Relaxed surfaces of Zr5Ga2C3 (R-3m)

Miller indices refer to the conventional cell with roughly a = 3.3 Å, c = 50.0 Å. A slab's termination, or an adsorbate's site, needn't be the most stable one. Unless it was free, the lattice is the bulk crystal's, which may come from another functional.

A (0001) slab (3 C, 2 Ga and 5 Zr atoms), relaxed in PBEsol with the first 4 atoms held:
10
Lattice="3.3079 0 0 -1.6539 2.8647 0 0 0 29.4736" pbc="T T F"
Ga 0 0 12.269
Zr 1.654 0.955 14.546
C 0 1.91 15.719
Zr 0 0 17.121
Zr 0 0 7.516
C 0 1.91 8.745
Zr 1.654 0.955 10.006
C 1.654 0.955 18.509
Zr 0 1.91 19.7
Ga 0 0 21.893

A (0001) slab (3 C, 2 Ga and 5 Zr atoms), relaxed in PBEsol with the first 3 atoms held:
10
Lattice="3.3079 0 0 -1.6539 2.8647 0 0 0 29.4543" pbc="T T F"
Zr 1.654 0.955 12.65
Ga 0 1.91 14.927
Zr 1.654 0.955 17.185
Zr 0 0 7.539
C 1.654 0.955 8.663
Zr 0 1.91 10.088
C 0 0 11.481
C 0 0 18.427
Zr 0 1.91 19.707
Ga 1.654 0.955 21.882

A (01-12) slab (12 C, 8 Ga and 20 Zr atoms), relaxed in PBEsol:
40
Lattice="3.3079 0 0 0 16.8401 0 0 0 28.1305" pbc="T T F"
Zr 1.654 2.424 8.359
Ga 0 4.695 8.673
Zr 1.654 6.962 8.876
C 0 1.119 8.987
C 0 8.157 9.785
Zr 1.654 16.54 9.911
C 0 15.027 10.584
Ga 1.654 4.454 10.719
Zr 1.654 9.244 10.923
Zr 0 2.156 11.071
Zr 1.654 13.762 11.376
Zr 0 6.621 11.568
C 1.654 0.822 11.864
Ga 0 11.366 12.201
C 1.654 7.784 12.644
Zr 0 16.196 12.664
Ga 0 4.157 13.312
C 1.654 14.695 13.414
Zr 0 8.897 13.742
Zr 1.654 1.795 13.897
Zr 0 13.421 14.233
Zr 1.654 6.319 14.389
C 0 0.52 14.717
Ga 1.654 11.058 14.819
C 0 7.431 15.486
Zr 1.654 15.859 15.467
Ga 1.654 3.85 15.929
C 0 14.394 16.267
Zr 1.654 8.595 16.563
Zr 0 1.454 16.755
Zr 1.654 13.06 17.059
Zr 0 5.971 17.207
Ga 0 10.762 17.412
C 1.654 0.188 17.547
Zr 0 15.515 18.22
C 1.654 7.059 18.345
C 1.654 14.096 19.144
Zr 0 8.254 19.255
Ga 1.654 10.521 19.458
Zr 0 12.792 19.771

A (01-15) slab (12 C, 8 Ga and 20 Zr atoms), relaxed in PBEsol with the first 19 atoms held:
40
Lattice="3.3079 0 0 1.6539 17.3994 0 0 0 27.3276" pbc="T T F"
Zr 1.654 8.466 11.563
Zr 1.654 15.827 11.678
Zr 3.308 5.789 11.793
C 3.308 14.217 12.212
Zr 1.654 12.827 12.808
Ga 3.308 3.094 13.009
C 1.654 6.734 13.055
Ga 3.308 10.375 13.101
Zr 1.654 0.642 13.303
C 1.654 16.651 13.899
Zr 3.308 7.68 14.318
Zr 3.308 15.041 14.433
Zr 1.654 5.003 14.547
C 1.654 13.431 14.966
Zr 3.308 12.041 15.563
Ga 1.654 2.308 15.764
C 3.308 5.948 15.81
Ga 1.654 9.589 15.856
Zr 1.654 17.255 16.058
Zr 1.654 2.141 7.925
C 3.308 0.746 8.333
Ga 3.308 4.335 8.561
Zr 3.308 16.608 9.019
Zr 1.654 6.531 9.167
C 1.654 15.005 9.453
Zr 3.308 13.642 10.04
C 3.308 7.505 10.275
Zr 3.308 1.444 10.553
Ga 1.654 3.789 10.561
Ga 1.654 11.159 10.598
C 1.654 0.004 11.134
C 3.308 15.862 16.654
Zr 1.654 6.933 17.026
Zr 1.654 14.267 17.075
Zr 3.308 4.268 17.308
C 3.308 12.683 17.757
Zr 1.654 11.318 18.244
Ga 3.308 8.965 18.325
C 1.654 5.202 18.624
Zr 3.308 6.283 19.561

A (10-11) slab (12 C, 8 Ga and 20 Zr atoms), relaxed in PBEsol with the first 18 atoms held:
40
Lattice="3.3079 0 0 -1.6539 16.7587 0 0 0 28.7701" pbc="T T F"
Zr 1.654 9.769 11.865
Ga 1.654 5.008 12.137
Zr 1.654 0.163 12.413
Ga 0 12.078 12.69
Zr 0 7.316 12.962
Zr 0 2.789 13.22
C 1.654 15.577 13.447
C 1.654 8.624 13.844
C 1.654 1.672 14.24
Zr 0 14.46 14.467
Zr 0 9.932 14.725
Ga 0 5.171 14.997
Zr 0 0.326 15.274
Ga 1.654 12.241 15.55
Zr 1.654 7.479 15.822
Zr 1.654 2.952 16.08
C 0 15.74 16.307
C 0 8.787 16.704
Zr 0 2.534 7.771
C 1.654 1.349 8.472
Ga 0 4.915 9.512
Zr 0 0.065 9.654
Zr 1.654 7.166 10.188
Zr 1.654 2.669 10.409
C 0 15.441 10.566
C 0 8.463 10.946
C 0 1.477 11.397
Zr 1.654 14.324 11.564
C 0 1.777 17.078
Zr 1.654 14.588 17.328
Ga 1.654 5.376 17.614
Zr 1.654 10.103 17.582
Zr 1.654 0.456 18.025
Ga 0 12.386 18.087
Zr 0 7.648 18.662
C 1.654 15.97 19.192
C 1.654 8.895 19.598
Zr 0 14.799 20.039
Ga 1.654 12.504 20.148
Zr 0 10.236 20.292
